Relaxed structures from a DFT study of Ag at the Σ13 (320)[001] symmetric tilt grain boundary in fcc Cu

They can include metastable forms and reference structures, such as a clean host or a free molecule. Learned potentials proposed many of the starting structures, and made any amorphous part.

A slab (AgCu149), relaxed in r2SCAN with the first 24 atoms held:
150
Lattice="5.3635 6.4461 0 -5.3635 6.4461 0 0 0 37.28" pbc="T T F"
Cu 0.001 3.443 16.398
Cu -1.787 9.889 16.398
Cu 1.788 9.889 16.398
Cu 0.001 1.024 16.873
Cu -1.787 7.47 16.873
Cu 1.788 7.47 16.873
Cu -1.787 4.942 17.011
Cu 1.788 4.942 17.011
Cu 0.001 11.388 17.011
Cu -1.787 2.52 18.138
Cu 1.788 2.519 18.138
Cu -3.575 6.287 18.144
Cu 0.001 6.287 18.144
Cu 3.576 6.287 18.144
Cu 0.001 8.966 18.138
Cu -1.787 4.937 19.281
Cu 1.788 4.937 19.281
Cu 0.001 11.383 19.281
Cu 0.001 1.023 19.424
Cu -1.787 7.469 19.424
Cu 1.788 7.469 19.424
Cu 0.001 3.444 19.907
Cu -1.787 9.89 19.907
Cu 1.788 9.89 19.907
Cu 0.002 1.496 6.51
Cu -1.786 7.943 6.51
Cu 1.79 7.942 6.51
Cu -1.786 5.475 6.94
Cu 1.79 5.474 6.94
Cu 0.002 11.921 6.94
Cu -1.786 2.986 7.36
Cu 1.79 2.986 7.36
Cu 0.002 9.432 7.36
Cu -3.574 6.944 7.829
Cu 0.002 6.944 7.83
Cu 3.578 6.944 7.829
Cu -3.574 4.456 8.282
Cu 0.002 4.456 8.283
Cu 3.578 4.456 8.282
Cu 0.002 2.005 8.866
Cu -1.786 8.451 8.867
Cu 1.79 8.451 8.867
Cu -1.786 5.961 9.347
Cu 1.79 5.961 9.347
Cu 0.002 12.407 9.347
Cu -1.786 3.485 9.825
Cu 1.789 3.485 9.825
Cu 0.002 9.931 9.825
Cu -3.574 7.449 10.347
Cu 0.001 7.449 10.347
Cu 3.577 7.449 10.347
Cu -3.574 4.963 10.798
Cu 0.001 4.963 10.798
Cu 3.577 4.963 10.798
Cu 0.001 2.487 11.334
Cu -1.787 8.933 11.334
Cu 1.789 8.933 11.334
Cu 0.001 0.013 11.824
Cu -1.787 6.459 11.824
Cu 1.789 6.459 11.824
Cu -1.787 3.963 12.285
Cu 1.789 3.963 12.285
Cu 0.001 10.409 12.285
Cu -3.575 7.951 12.85
Cu 0.001 7.951 12.85
Cu 3.577 7.951 12.85
Cu -3.575 5.461 13.259
Cu 0.001 5.461 13.259
Cu 3.577 5.461 13.259
Cu 0.001 2.972 13.834
Cu -1.787 9.418 13.834
Cu 1.789 9.418 13.834
Cu 0.001 0.526 14.32
Cu -1.787 6.973 14.32
Cu 1.789 6.973 14.32
Cu -1.786 4.44 14.703
Cu 1.789 4.44 14.704
Cu 0.001 10.886 14.703
Cu -3.575 8.464 15.411
Cu 0.001 8.463 15.411
Cu 3.576 8.463 15.411
Cu -3.575 5.968 15.691
Cu 0.001 5.968 15.691
Cu 3.576 5.967 15.692
Cu -3.575 5.969 20.596
Cu 0.001 5.969 20.596
Cu 3.576 5.969 20.596
Cu -3.575 8.465 20.882
Cu 0 8.464 20.882
Cu 3.577 8.464 20.882
Cu -1.786 4.444 21.593
Cu 1.789 4.444 21.594
Cu 0.001 10.89 21.593
Cu 0.002 0.529 21.972
Cu -1.787 6.976 21.972
Cu 1.789 6.975 21.972
Cu 0.002 2.976 22.459
Cu -1.787 9.422 22.459
Cu 1.789 9.422 22.457
Cu -3.574 5.465 23.028
Cu 0.001 5.466 23.028
Cu 3.577 5.466 23.028
Cu -3.574 7.956 23.441
Cu 0.001 7.956 23.441
Cu 3.578 7.955 23.441
Cu -1.786 3.969 24.016
Cu 1.789 3.969 24.019
Cu 0.001 10.415 24.016
Cu 0.003 0.018 24.469
Cu -1.788 6.465 24.47
Cu 1.789 6.464 24.469
Cu 0.001 2.493 24.959
Cu -1.786 8.939 24.959
Cu 1.789 8.937 24.953
Cu -3.574 4.97 25.488
Cu 0 4.969 25.489
Cu 3.578 4.97 25.489
Cu -3.574 7.463 25.942
Cu 0.001 7.458 25.94
Cu 3.578 7.457 25.94
Cu -1.792 3.484 26.48
Cu 1.79 3.483 26.49
Cu 0.007 9.931 26.48
Cu -1.79 5.968 26.954
Cu 1.789 5.963 26.955
Cu 0.007 12.414 26.954
Cu -0.002 2.013 27.438
Cu -1.781 8.459 27.438
Cu 1.79 8.453 27.43
Cu -3.573 4.484 27.971
Cu -0.004 4.477 27.954
Cu 3.585 4.478 27.953
Cu -3.572 6.991 28.409
Cu 0.002 6.97 28.408
Cu 3.578 6.97 28.408
Cu -1.804 2.986 28.981
Cu 1.792 2.978 29.019
Cu 0.021 9.433 28.979
Cu 1.791 5.442 29.47
Cu -1.799 5.498 29.463
Cu 0.016 11.946 29.461
Cu -0.032 1.54 29.907
Cu 1.79 7.903 29.889
Cu -1.75 7.986 29.908
Cu -0.029 4.002 30.353
Cu -1.752 10.449 30.353
Ag 1.789 10.412 30.687
Cu 0 6.467 30.776
Cu 3.581 6.469 30.775
Cu -3.573 6.618 30.78
